Relaxed structures from a DFT study of these cases:
- tricarbonyl(2,3-dimethylbutadiene)ruthenium adsorbed on a full inhibitor layer of acetic acid (bound by AcOH + NH2* → C2H3O2* + NH3; 4.3 per nm²) on amorphous Si3N4 with 4.3 NH2 and 4.3 NH per nm²
- the reaction Ru(dmbd)(CO)3 → RuC9H10O3(NH2)* (in which the surface's Si-N bond parts, with what it took from the surface in brackets; Ru(dmbd)(CO)3 = tricarbonyl(2,3-dimethylbutadiene)ruthenium) at a full inhibitor layer of acetic acid (bound by AcOH + NH2* → C2H3O2* + NH3; 4.3 per nm²) on amorphous Si3N4 with 4.3 NH2 and 4.3 NH per nm²
- the reaction [C2H3O2]* + Ru(dmbd)(CO)3 → [C2H3O2]Ru(dmbd)(CO)2* + CO (Ru(dmbd)(CO)3 = tricarbonyl(2,3-dimethylbutadiene)ruthenium) at a full inhibitor layer of acetic acid (bound by AcOH + NH2* → C2H3O2* + NH3; 4.3 per nm²) on amorphous Si3N4 with 4.3 NH2 and 4.3 NH per nm²
- the reaction Ru(dmbd)(CO)3 → Ru(dmbd)(CO)2* + CO (Ru(dmbd)(CO)3 = tricarbonyl(2,3-dimethylbutadiene)ruthenium) at a full inhibitor layer of acetic acid (bound by AcOH + NH2* → C2H3O2* + NH3; 4.3 per nm²) on amorphous Si3N4 with 4.3 NH2 and 4.3 NH per nm²
- tricarbonyl(2,3-dimethylbutadiene)ruthenium adsorbed on a full inhibitor layer of acetic acid (bound by AcOH + NH2* → C2H3O2* + NH3; 4.3 per nm²), less one molecule per cell, on amorphous Si3N4 with 4.3 NH2 and 4.3 NH per nm²
- the reaction Ru(dmbd)(CO)3 → RuC9H10O3(NH2)* (in which the surface's Si-N bond parts, with what it took from the surface in brackets; Ru(dmbd)(CO)3 = tricarbonyl(2,3-dimethylbutadiene)ruthenium) at a full inhibitor layer of acetic acid (bound by AcOH + NH2* → C2H3O2* + NH3; 4.3 per nm²), less one molecule per cell, on amorphous Si3N4 with 4.3 NH2 and 4.3 NH per nm²
- the reaction [C2H3O2]* + Ru(dmbd)(CO)3 → [C2H3O2]Ru(dmbd)(CO)2* + CO (Ru(dmbd)(CO)3 = tricarbonyl(2,3-dimethylbutadiene)ruthenium) at a full inhibitor layer of acetic acid (bound by AcOH + NH2* → C2H3O2* + NH3; 4.3 per nm²), less one molecule per cell, on amorphous Si3N4 with 4.3 NH2 and 4.3 NH per nm²
- the reaction Ru(dmbd)(CO)3 → Ru(dmbd)(CO)2* + CO (Ru(dmbd)(CO)3 = tricarbonyl(2,3-dimethylbutadiene)ruthenium) at a full inhibitor layer of acetic acid (bound by AcOH + NH2* → C2H3O2* + NH3; 4.3 per nm²), less one molecule per cell, on amorphous Si3N4 with 4.3 NH2 and 4.3 NH per nm²

They can include metastable forms and reference structures, such as a clean host or a free molecule. Learned potentials proposed many of the starting structures, and made any amorphous part.

A slab (C19H43N41O13RuSi31), relaxed in r2SCAN+rVV10 with the first 39 atoms held:
148
Lattice="10.7284 0 0 0.5929 10.8538 0 0 0 30" pbc="T T F"
H 2.188 4.547 6
H 5.754 2.33 6.18
H 10.494 4.261 6.169
H 3.997 7.335 6.398
H 6.981 8.052 6.417
H 3.483 2.948 6.589
H 6.258 10.457 6.727
H 5.228 4.859 6.786
Si 1.007 4.577 6.898
H 1.956 8.568 7.009
H 10.335 1.802 7.178
N 3.734 6.919 7.282
Si 5.192 1.868 7.478
N 3.711 2.662 7.536
N 8.811 6.255 7.483
H 2.967 10.382 7.474
N 5.474 0.144 7.553
H 8.732 0.884 7.606
H 11.187 8.916 7.608
N 0.959 6.191 7.706
Si 7.428 7.49 7.714
N 8.138 0.096 7.828
Si 4.791 5.75 7.882
Si 2.231 7.385 7.867
N 10.335 8.554 8.019
N 1.193 3.546 8.275
Si 10.277 6.88 8.401
N 3.258 10.443 8.433
Si 10.619 2.415 8.501
N 6.178 6.616 8.522
Si 6.697 0.455 8.707
N 6.376 2.136 8.839
Si 2.889 3.427 8.774
Si 9.291 9.658 8.783
Si 8.696 4.95 8.914
N 7.897 8.588 8.904
N 9.094 3.269 8.985
N 3.942 4.813 9.137
N 2.371 7.853 9.543
Si 2.261 0.793 9.617
N 0.539 1.147 9.575
Si 3.481 9.259 9.634
Si 7.489 3.038 9.841
N 9.795 5.964 9.79
N 7.271 4.747 9.885
N 3.082 2.263 9.989
N 4.976 8.627 9.999
Si 6.627 8.924 10.023
Si 6.417 6.203 10.215
N 7.106 10.53 10.34
N 9.647 10.517 10.306
Si 3.935 5.084 10.832
N 3.411 10.556 10.809
Si 10.518 0.264 10.901
Si 1.978 7.064 11.102
N 7.015 7.608 11.102
N 5.01 6.287 11.24
N 2.304 5.333 11.275
N 7.764 2.501 11.481
Si 10.034 5.747 11.454
Si 8.429 10.292 11.5
Si 3.665 2.454 11.603
N 4.664 3.793 11.641
Si 4.727 7.947 11.633
N 0.961 9.69 11.626
N 0.394 7.044 11.743
N 10.508 4.103 11.813
N 3.047 8.002 12.132
N 4.742 1.255 12.151
N 10.457 1.36 12.286
Si 9.416 2.764 12.266
Si 1.438 4.234 12.329
N 8.991 8.829 12.338
Si 4.366 10.711 12.265
Si 10.662 8.553 12.429
Si 6.433 1.701 12.503
N 2.213 2.699 12.546
N 8.723 6.014 12.52
Si 7.948 7.5 12.508
H 4.899 4.102 12.583
N 5.215 9.28 12.637
Si 2.149 9.363 12.842
N 7.287 0.278 12.853
Si 1.271 1.397 13.2
H 8.541 5.364 13.277
H 5.981 9.346 13.29
N 2.923 10.85 13.305
H 7.768 0.212 13.745
O 9.055 3.201 13.829
O 6.253 2.649 13.877
O 1.303 4.951 13.858
O 7.053 7.688 13.9
N 0.89 8.766 13.879
O 3.513 5.147 14.18
H 1.032 8.017 14.541
C 2.377 5.306 14.577
O 0.825 1.795 14.732
C 6.508 6.78 14.745
O 6.895 5.64 14.812
H 4.527 7.443 14.876
O 5.309 0.952 15.026
C 5.639 2.116 14.972
C 8.945 2.59 15.027
O 8.622 1.436 15.162
C 5.394 7.375 15.54
H 4.828 3.941 15.666
C 1.62 1.866 15.846
H 10.052 7.701 15.758
C 2.038 5.936 15.893
H 2.483 6.933 15.945
H 5.645 8.387 15.859
H 7.776 10 15.869
H 2.863 0.185 15.985
H 10.255 3.924 16.019
C 5.426 3.115 16.055
C 9.244 3.531 16.143
H 8.552 4.371 16.074
H 0.965 5.997 16.056
H 8.861 6.38 16.116
H 9.518 9.936 16.074
O 1.972 2.934 16.269
H 1.754 10.672 16.273
H 6.383 3.541 16.355
H 5.149 6.736 16.384
C 9.286 7.324 16.425
C 1.947 0.547 16.462
C 8.572 9.764 16.585
H 2.485 5.335 16.684
H 4.928 2.641 16.895
C 8.454 8.338 17.018
H 9.148 3.031 17.102
H 8.486 10.481 17.4
H 2.128 0.672 17.526
H 7.581 5.773 17.538
C 7.563 7.902 18.041
C 7.583 6.496 18.346
H 5.731 8.968 18.262
O 1.437 8.97 18.378
C 0.469 8.361 18.48
Ru 9.624 7.291 18.598
C 10.483 5.588 18.743
O 10.974 4.556 18.823
C 6.68 8.849 18.796
H 7.12 9.838 18.909
H 7.018 6.184 19.218
H 6.447 8.454 19.785
C 9.395 7.642 20.464
O 9.223 7.85 21.578

A slab (C19H43N41O13RuSi31), relaxed in r2SCAN+rVV10 with the first 39 atoms held:
148
Lattice="10.7284 0 0 0.5929 10.8538 0 0 0 30" pbc="T T F"
H 2.188 4.547 6
H 5.754 2.33 6.18
H 10.494 4.261 6.169
H 3.997 7.335 6.398
H 6.981 8.052 6.417
H 3.483 2.948 6.589
H 6.258 10.457 6.727
H 5.228 4.859 6.786
Si 1.007 4.577 6.898
H 1.956 8.568 7.009
H 10.335 1.802 7.178
N 3.734 6.919 7.282
Si 5.192 1.868 7.478
N 3.711 2.662 7.536
N 8.811 6.255 7.483
H 2.967 10.382 7.474
N 5.474 0.144 7.553
H 8.732 0.884 7.606
H 11.187 8.916 7.608
N 0.959 6.191 7.706
Si 7.428 7.49 7.714
N 8.138 0.096 7.828
Si 4.791 5.75 7.882
Si 2.231 7.385 7.867
N 10.335 8.554 8.019
N 1.193 3.546 8.275
Si 10.277 6.88 8.401
N 3.258 10.443 8.433
Si 10.619 2.415 8.501
N 6.178 6.616 8.522
Si 6.697 0.455 8.707
N 6.376 2.136 8.839
Si 2.889 3.427 8.774
Si 9.291 9.658 8.783
Si 8.696 4.95 8.914
N 7.897 8.588 8.904
N 9.094 3.269 8.985
N 3.942 4.813 9.137
N 2.371 7.853 9.543
Si 2.261 0.795 9.617
N 0.537 1.142 9.573
Si 3.483 9.261 9.636
Si 7.492 3.037 9.836
N 9.798 5.961 9.789
N 7.268 4.743 9.878
N 3.085 2.263 9.989
N 4.977 8.633 10.019
Si 6.634 8.918 10.033
Si 6.417 6.198 10.211
N 7.106 10.529 10.343
N 9.644 10.504 10.317
Si 3.931 5.093 10.829
N 3.415 10.561 10.812
Si 10.515 0.259 10.903
Si 1.965 7.069 11.105
N 7.047 7.583 11.075
N 5.009 6.292 11.236
N 2.298 5.337 11.273
Si 10.032 5.746 11.449
N 7.774 2.498 11.472
Si 8.423 10.295 11.516
Si 3.673 2.456 11.604
N 4.661 3.8 11.633
Si 4.703 7.942 11.641
N 0.956 9.686 11.635
N 10.511 4.102 11.814
N 11.111 7.048 11.752
N 3.033 7.997 12.143
N 4.751 1.266 12.175
N 10.469 1.362 12.281
Si 9.418 2.76 12.273
Si 1.439 4.229 12.319
Si 4.381 10.713 12.26
Si 10.644 8.558 12.446
N 8.965 8.827 12.368
Si 6.453 1.72 12.508
N 2.22 2.699 12.544
N 8.706 5.987 12.505
Si 7.933 7.478 12.498
H 4.914 4.105 12.57
N 5.258 9.284 12.601
N 7.33 0.322 12.863
Si 2.142 9.361 12.853
Si 1.283 1.394 13.188
N 2.938 10.842 13.315
H 8.729 5.457 13.37
H 5.748 9.22 13.481
H 7.635 0.089 13.798
O 6.286 2.742 13.83
O 9.074 3.182 13.845
O 6.914 7.522 13.831
O 1.308 4.929 13.86
N 0.875 8.784 13.89
O 3.506 5.253 14.179
C 2.36 5.339 14.574
H 0.98 8.082 14.608
O 0.811 1.75 14.725
C 5.745 2.272 14.987
C 7.027 6.921 15.029
O 5.435 1.114 15.137
C 9.039 2.617 15.073
O 8.621 1.507 15.285
O 7.99 6.263 15.349
H 4.971 6.659 15.407
O 8.542 9.413 15.452
H 4.871 4.085 15.615
C 1.585 1.789 15.846
H 10.494 3.971 15.815
C 1.985 5.909 15.908
C 5.823 7.159 15.88
H 5.6 8.227 15.922
C 5.587 3.355 16.001
H 0.931 6.183 15.956
O 2.32 2.712 16.078
C 9.529 3.565 16.119
H 6.536 3.874 16.147
H 2.618 6.764 16.141
H 8.845 4.41 16.198
H 2.305 10.575 16.182
C 8.853 9.147 16.521
C 1.35 0.603 16.716
H 2.174 5.135 16.656
H 0.276 0.459 16.853
H 5.219 2.941 16.934
H 5.983 6.763 16.88
H 9.607 3.061 17.081
H 6.48 0.684 17.489
H 1.865 0.704 17.668
H 8.071 1.355 17.802
O 1.547 8.544 17.969
C 11.135 8.642 18.08
C 7.198 0.912 18.277
H 6.424 9.439 18.338
C 8.865 6.905 18.431
Ru 9.258 8.775 18.355
O 8.585 5.8 18.546
H 6.747 1.662 18.935
H 9.799 1.242 19.03
C 7.248 9.394 19.041
C 8.113 10.539 19.076
C 9.306 10.406 19.846
C 9.737 0.643 19.938
H 7.03 8.844 19.949
H 10.723 0.227 20.147
C 9.496 9.14 20.508
H 9.483 1.316 20.763
H 8.674 8.681 21.044
H 10.463 8.985 20.974

A slab (C19H43N41O13RuSi31), relaxed in r2SCAN+rVV10 with the first 39 atoms held:
148
Lattice="10.7284 0 0 0.5929 10.8538 0 0 0 30" pbc="T T F"
H 2.188 4.547 6
H 5.754 2.33 6.18
H 10.494 4.261 6.169
H 3.997 7.335 6.398
H 6.981 8.052 6.417
H 3.483 2.948 6.589
H 6.258 10.457 6.727
H 5.228 4.859 6.786
Si 1.007 4.577 6.898
H 1.956 8.568 7.009
H 10.335 1.802 7.178
N 3.734 6.919 7.282
Si 5.192 1.868 7.478
N 3.711 2.662 7.536
N 8.811 6.255 7.483
H 2.967 10.382 7.474
N 5.474 0.144 7.553
H 8.732 0.884 7.606
H 11.187 8.916 7.608
N 0.959 6.191 7.706
Si 7.428 7.49 7.714
N 8.138 0.096 7.828
Si 4.791 5.75 7.882
Si 2.231 7.385 7.867
N 10.335 8.554 8.019
N 1.193 3.546 8.275
Si 10.277 6.88 8.401
N 3.258 10.443 8.433
Si 10.619 2.415 8.501
N 6.178 6.616 8.522
Si 6.697 0.455 8.707
N 6.376 2.136 8.839
Si 2.889 3.427 8.774
Si 9.291 9.658 8.783
Si 8.696 4.95 8.914
N 7.897 8.588 8.904
N 9.094 3.269 8.985
N 3.942 4.813 9.137
N 2.371 7.853 9.543
Si 2.261 0.795 9.617
N 0.538 1.142 9.573
Si 3.483 9.261 9.636
Si 7.492 3.037 9.836
N 9.798 5.961 9.789
N 7.269 4.743 9.878
N 3.085 2.263 9.99
N 4.977 8.633 10.019
Si 6.634 8.919 10.033
Si 6.417 6.198 10.211
N 7.107 10.529 10.343
N 9.644 10.505 10.316
Si 3.931 5.092 10.829
N 3.416 10.561 10.812
Si 10.516 0.259 10.903
Si 1.966 7.069 11.105
N 7.046 7.584 11.076
N 5.009 6.291 11.236
N 2.299 5.337 11.274
Si 10.032 5.745 11.449
N 7.774 2.498 11.472
Si 8.424 10.295 11.516
Si 3.673 2.455 11.604
N 4.661 3.8 11.633
Si 4.704 7.941 11.64
N 0.957 9.686 11.635
N 10.511 4.102 11.814
N 0.384 7.047 11.753
N 3.034 7.997 12.142
N 4.752 1.265 12.176
N 10.469 1.362 12.28
Si 9.418 2.76 12.273
Si 1.44 4.228 12.319
Si 4.381 10.712 12.26
Si 10.645 8.558 12.445
N 8.967 8.827 12.366
Si 6.453 1.719 12.508
N 2.22 2.698 12.545
N 8.707 5.987 12.505
Si 7.934 7.478 12.497
H 4.916 4.105 12.569
N 5.258 9.284 12.602
N 7.331 0.321 12.863
Si 2.143 9.361 12.852
Si 1.283 1.393 13.188
N 2.938 10.842 13.315
H 8.729 5.459 13.371
H 5.753 9.222 13.478
H 7.638 0.091 13.798
O 6.285 2.741 13.83
O 9.074 3.18 13.845
O 6.919 7.526 13.833
O 1.309 4.924 13.862
N 0.877 8.782 13.889
O 3.506 5.257 14.182
C 2.36 5.333 14.579
H 0.985 8.078 14.604
O 0.805 1.743 14.724
C 5.746 2.268 14.987
C 7.029 6.921 15.029
O 5.444 1.107 15.135
C 9.039 2.617 15.074
O 8.616 1.509 15.289
O 7.987 6.255 15.344
H 4.969 6.689 15.407
O 8.558 9.42 15.448
H 4.889 4.094 15.605
H 10.498 3.97 15.807
C 1.571 1.764 15.852
C 1.977 5.881 15.92
H 0.937 6.204 15.945
C 5.83 7.17 15.883
H 5.625 8.242 15.934
C 5.582 3.348 16.002
O 2.325 2.669 16.09
C 9.536 3.563 16.118
H 6.538 3.848 16.173
H 8.852 4.409 16.202
H 2.644 6.693 16.201
H 2.197 10.54 16.174
C 8.859 9.161 16.521
H 2.1 5.072 16.645
C 1.3 0.583 16.72
H 0.223 0.49 16.881
H 5.186 2.935 16.925
H 5.985 6.763 16.879
H 9.621 3.059 17.078
H 6.535 0.716 17.457
H 1.839 0.655 17.661
H 8.091 1.411 17.886
O 1.523 8.524 18.005
C 11.113 8.635 18.108
C 7.2 0.936 18.293
H 6.409 9.478 18.286
C 8.819 6.913 18.421
Ru 9.231 8.78 18.361
O 8.528 5.81 18.529
H 6.693 1.658 18.942
C 7.215 9.413 19.009
H 9.797 1.229 19.111
C 8.091 10.55 19.078
H 6.965 8.86 19.906
C 9.266 10.392 19.872
C 9.71 0.613 20.004
H 10.686 0.179 20.223
C 9.425 9.116 20.523
H 9.451 1.273 20.839
H 8.584 8.664 21.036
H 10.379 8.942 21.009

A slab (C10H33N41O10Si31), relaxed in r2SCAN+rVV10 with the first 39 atoms held:
125
Lattice="10.7284 0 0 0.5929 10.8538 0 0 0 25" pbc="T T F"
H 2.188 4.547 6
H 5.754 2.33 6.18
H 10.494 4.261 6.169
H 3.997 7.335 6.398
H 6.981 8.052 6.418
H 3.483 2.948 6.589
H 6.258 10.457 6.727
H 5.228 4.859 6.786
Si 1.007 4.577 6.898
H 1.956 8.568 7.009
H 10.335 1.802 7.179
N 3.734 6.919 7.282
Si 5.192 1.868 7.478
N 3.711 2.662 7.536
N 8.811 6.255 7.483
H 2.967 10.382 7.474
N 5.474 0.144 7.553
H 8.732 0.884 7.606
H 11.187 8.916 7.608
N 0.959 6.191 7.706
Si 7.428 7.49 7.714
N 8.138 0.096 7.828
Si 4.791 5.75 7.882
Si 2.231 7.385 7.867
N 10.335 8.554 8.019
N 1.193 3.546 8.275
Si 10.277 6.88 8.401
N 3.258 10.443 8.433
Si 10.619 2.415 8.501
N 6.178 6.616 8.522
Si 6.697 0.455 8.707
N 6.376 2.136 8.839
Si 2.889 3.427 8.774
Si 9.291 9.658 8.783
Si 8.696 4.95 8.914
N 7.897 8.588 8.904
N 9.094 3.269 8.985
N 3.942 4.813 9.137
N 2.371 7.853 9.543
Si 2.261 0.793 9.617
N 0.537 1.142 9.572
Si 3.484 9.26 9.636
Si 7.493 3.038 9.838
N 9.795 5.963 9.79
N 7.269 4.744 9.879
N 3.081 2.263 9.988
N 4.978 8.629 10.014
Si 6.633 8.92 10.032
Si 6.419 6.2 10.213
N 7.104 10.53 10.343
N 9.643 10.508 10.314
Si 3.932 5.09 10.83
N 3.414 10.559 10.811
Si 10.516 0.26 10.9
Si 1.969 7.066 11.103
N 7.043 7.589 11.086
N 5.011 6.289 11.239
N 2.298 5.333 11.271
N 7.774 2.503 11.475
Si 10.03 5.747 11.451
Si 8.422 10.297 11.514
Si 3.669 2.454 11.601
N 4.66 3.797 11.634
Si 4.709 7.941 11.639
N 0.963 9.686 11.624
N 0.386 7.046 11.749
N 10.507 4.103 11.818
N 3.037 7.995 12.137
N 4.75 1.264 12.162
N 10.466 1.36 12.28
Si 9.418 2.76 12.275
Si 1.438 4.228 12.321
Si 4.381 10.712 12.261
Si 10.653 8.559 12.436
N 8.979 8.833 12.363
Si 6.444 1.718 12.502
N 2.218 2.698 12.544
N 8.708 5.994 12.513
Si 7.944 7.489 12.503
H 4.909 4.101 12.572
N 5.249 9.282 12.607
Si 2.148 9.361 12.845
N 7.299 0.303 12.863
Si 1.282 1.391 13.19
N 2.937 10.843 13.312
H 8.719 5.463 13.378
H 5.813 9.248 13.441
H 7.75 0.214 13.767
O 6.283 2.731 13.83
O 9.082 3.164 13.857
O 1.307 4.924 13.863
O 6.974 7.589 13.866
N 0.882 8.782 13.88
O 3.504 5.256 14.173
C 2.36 5.329 14.576
H 0.985 8.078 14.595
O 0.812 1.743 14.727
C 5.697 2.257 14.971
C 6.99 6.903 15.027
O 5.349 1.109 15.091
C 9.006 2.538 15.053
O 8.619 1.405 15.195
O 7.876 6.141 15.33
H 4.906 6.835 15.306
H 4.818 4.057 15.621
C 1.578 1.745 15.856
C 1.987 5.867 15.924
C 5.781 7.203 15.851
C 5.542 3.328 15.996
H 10.422 3.829 15.959
H 0.937 6.152 15.972
H 5.673 8.282 15.976
O 2.293 2.671 16.13
H 6.487 3.855 16.137
H 2.277 10.515 16.098
C 9.425 3.439 16.169
H 8.758 4.3 16.214
H 2.633 6.706 16.183
H 2.161 5.068 16.648
C 1.352 0.524 16.682
H 0.281 0.395 16.844
H 5.849 6.709 16.817
H 5.182 2.899 16.926
H 9.411 2.894 17.11
H 1.895 0.584 17.621

A slab (C10H33N41O10Si31), relaxed in r2SCAN+rVV10 with the first 39 atoms held:
125
Lattice="10.7284 0 0 0.5929 10.8538 0 0 0 25" pbc="T T F"
H 2.188 4.547 6
H 5.754 2.33 6.18
H 10.494 4.261 6.169
H 3.997 7.335 6.398
H 6.981 8.052 6.418
H 3.483 2.948 6.589
H 6.258 10.457 6.727
H 5.228 4.859 6.786
Si 1.007 4.577 6.898
H 1.956 8.568 7.009
H 10.335 1.802 7.179
N 3.734 6.919 7.282
Si 5.192 1.868 7.478
N 3.711 2.662 7.536
N 8.811 6.255 7.483
H 2.967 10.382 7.474
N 5.474 0.144 7.553
H 8.732 0.884 7.606
H 11.187 8.916 7.608
N 0.959 6.191 7.706
Si 7.428 7.49 7.714
N 8.138 0.096 7.828
Si 4.791 5.75 7.882
Si 2.231 7.385 7.867
N 10.335 8.554 8.019
N 1.193 3.546 8.275
Si 10.277 6.88 8.401
N 3.258 10.443 8.433
Si 10.619 2.415 8.501
N 6.178 6.616 8.522
Si 6.697 0.455 8.707
N 6.376 2.136 8.839
Si 2.889 3.427 8.774
Si 9.291 9.658 8.783
Si 8.696 4.95 8.914
N 7.897 8.588 8.904
N 9.094 3.269 8.985
N 3.942 4.813 9.137
N 2.371 7.853 9.543
Si 2.261 0.793 9.617
N 0.538 1.143 9.572
Si 3.484 9.26 9.635
Si 7.493 3.037 9.837
N 9.795 5.963 9.79
N 7.269 4.744 9.879
N 3.082 2.263 9.989
N 4.978 8.629 10.013
Si 6.633 8.919 10.032
Si 6.419 6.2 10.213
N 7.105 10.529 10.343
N 9.642 10.51 10.314
Si 3.931 5.091 10.83
N 3.417 10.559 10.809
Si 10.515 0.261 10.899
Si 1.967 7.067 11.102
N 7.044 7.589 11.084
N 5.011 6.29 11.238
N 2.297 5.334 11.272
N 7.774 2.502 11.475
Si 10.028 5.747 11.452
Si 8.421 10.298 11.514
Si 3.668 2.455 11.603
N 4.659 3.798 11.634
Si 4.707 7.942 11.638
N 0.961 9.687 11.623
N 0.385 7.047 11.749
N 10.506 4.104 11.817
N 3.036 7.996 12.137
N 4.749 1.264 12.162
N 10.465 1.36 12.28
Si 9.416 2.76 12.274
Si 1.436 4.229 12.32
Si 4.38 10.712 12.259
Si 10.653 8.56 12.435
N 8.977 8.835 12.361
Si 6.443 1.719 12.502
N 2.215 2.698 12.545
N 8.708 5.997 12.514
Si 7.943 7.491 12.502
H 4.915 4.102 12.57
N 5.249 9.282 12.604
Si 2.147 9.363 12.843
N 7.299 0.304 12.863
Si 1.28 1.391 13.189
N 2.937 10.843 13.309
H 8.708 5.458 13.374
H 5.801 9.242 13.447
H 7.743 0.206 13.769
O 6.282 2.734 13.827
O 9.082 3.165 13.854
O 1.302 4.926 13.861
O 6.977 7.6 13.867
N 0.881 8.785 13.879
O 3.499 5.258 14.174
C 2.356 5.332 14.575
H 0.988 8.079 14.592
O 0.811 1.731 14.73
C 5.701 2.264 14.972
C 6.962 6.903 15.021
O 5.35 1.117 15.096
C 9.01 2.55 15.057
O 8.607 1.425 15.211
O 7.815 6.101 15.317
H 4.873 6.948 15.285
H 4.814 4.055 15.636
C 1.594 1.759 15.846
C 5.765 7.243 15.846
H 10.447 3.845 15.923
C 1.98 5.875 15.921
C 5.558 3.339 15.995
H 0.933 6.17 15.963
H 5.72 8.322 16.008
O 2.301 2.699 16.096
H 6.498 3.881 16.108
H 2.347 10.536 16.119
C 9.457 3.454 16.16
H 8.788 4.313 16.22
H 2.633 6.706 16.183
H 2.141 5.074 16.645
C 1.406 0.546 16.692
H 5.799 6.715 16.795
H 0.34 0.392 16.869
H 5.229 2.91 16.937
H 9.468 2.912 17.102
H 1.957 0.635 17.623

A slab (C19H43N41O13RuSi31), relaxed in r2SCAN+rVV10 with the first 39 atoms held:
148
Lattice="10.7284 0 0 0.5929 10.8538 0 0 0 30" pbc="T T F"
H 2.188 4.547 6
H 5.754 2.33 6.18
H 10.494 4.261 6.169
H 3.997 7.335 6.398
H 6.981 8.052 6.418
H 3.483 2.948 6.589
H 6.258 10.457 6.727
H 5.228 4.859 6.786
Si 1.007 4.577 6.898
H 1.956 8.568 7.009
H 10.335 1.802 7.178
N 3.734 6.919 7.282
Si 5.192 1.868 7.478
N 3.711 2.662 7.536
N 8.811 6.255 7.483
H 2.967 10.382 7.474
N 5.474 0.144 7.553
H 8.732 0.884 7.606
H 11.187 8.916 7.608
N 0.959 6.191 7.706
Si 7.428 7.49 7.714
N 8.138 0.096 7.828
Si 4.791 5.75 7.882
Si 2.231 7.385 7.867
N 10.335 8.554 8.019
N 1.193 3.546 8.275
Si 10.277 6.88 8.401
N 3.258 10.443 8.433
Si 10.619 2.415 8.501
N 6.178 6.616 8.522
Si 6.697 0.455 8.707
N 6.376 2.136 8.839
Si 2.889 3.427 8.774
Si 9.291 9.658 8.783
Si 8.696 4.95 8.914
N 7.897 8.588 8.904
N 9.094 3.269 8.985
N 3.942 4.813 9.137
N 2.371 7.853 9.543
Si 2.257 0.792 9.621
N 0.535 1.147 9.587
Si 3.48 9.263 9.637
Si 7.487 3.037 9.841
N 9.793 5.963 9.789
N 7.274 4.747 9.889
N 3.089 2.256 9.982
N 4.978 8.638 10.004
Si 6.632 8.929 10.028
Si 6.42 6.204 10.215
N 7.117 10.533 10.339
N 9.66 10.501 10.316
Si 3.94 5.077 10.832
N 3.388 10.551 10.822
Si 10.515 0.274 10.926
Si 1.977 7.049 11.082
N 7.017 7.609 11.103
N 2.298 5.324 11.248
N 5.01 6.286 11.232
N 7.761 2.484 11.472
Si 10.023 5.746 11.453
Si 8.435 10.303 11.508
Si 3.667 2.446 11.6
N 4.67 3.782 11.627
Si 4.726 7.942 11.628
N 0.391 7.044 11.723
N 0.93 9.708 11.716
N 10.507 4.11 11.818
N 3.041 7.986 12.118
N 4.732 1.246 12.164
N 10.453 1.369 12.308
Si 9.404 2.766 12.277
Si 1.441 4.225 12.307
Si 4.35 10.71 12.284
Si 10.641 8.531 12.435
N 8.982 8.836 12.362
Si 6.43 1.707 12.522
N 2.199 2.686 12.516
N 8.724 6.029 12.531
Si 7.933 7.508 12.522
H 4.916 4.086 12.569
N 5.211 9.278 12.629
N 7.337 0.318 12.859
Si 2.159 9.328 12.857
Si 1.275 1.404 13.221
H 8.521 5.355 13.261
N 2.896 10.829 13.332
H 5.87 9.287 13.393
H 7.54 0.016 13.801
O 9.027 3.272 13.803
O 6.235 2.688 13.861
O 1.4 4.928 13.859
O 7.048 7.738 13.907
N 0.953 8.519 13.91
O 3.631 5.21 13.992
H 1.188 7.53 14.019
C 2.537 5.257 14.506
C 6.453 6.852 14.746
O 0.774 1.777 14.769
O 6.747 5.685 14.755
H 4.556 7.733 14.95
O 5.456 0.911 15.002
C 5.714 2.09 14.981
C 8.846 2.813 15.062
O 8.512 1.688 15.318
H 9.699 6.951 15.375
H 10.174 10.387 15.435
O 2.713 2.646 15.508
C 5.418 7.518 15.589
C 1.603 2.242 15.742
H 5.075 3.95 15.769
H 8.394 4.721 15.845
H 10.09 4.31 15.894
C 2.311 5.738 15.906
C 9.089 3.906 16.048
H 2.55 6.818 15.957
H 5.786 8.472 15.968
C 5.549 3.035 16.118
Ru 1.037 8.563 16.215
H 1.297 5.57 16.251
C 2.541 9.747 16.309
H 5.112 6.864 16.399
C 10.027 7.312 16.368
H 6.536 3.302 16.496
C 10.307 10.017 16.459
H 3.03 5.249 16.564
O 3.439 10.413 16.595
H 7.116 0.235 16.905
H 4.966 2.554 16.896
H 10.227 6.402 16.952
C 8.935 8.095 17.039
H 10.058 0.006 17.059
H 10.672 1.961 17.092
C 0.998 2.214 17.109
H 8.969 3.549 17.067
C 9.061 9.43 17.057
H 7.527 6.463 17.15
H 1.157 3.18 17.589
H 1.541 1.469 17.692
C 7.872 7.31 17.75
C 8.1 10.406 17.663
H 7.005 7.903 18.037
C 1.118 8.343 18.018
H 7.255 9.922 18.152
H 8.016 0.175 18.408
H 8.294 6.879 18.666
O 1.151 8.204 19.164
O 8.902 9.415 23.426
C 8.894 8.494 24.072
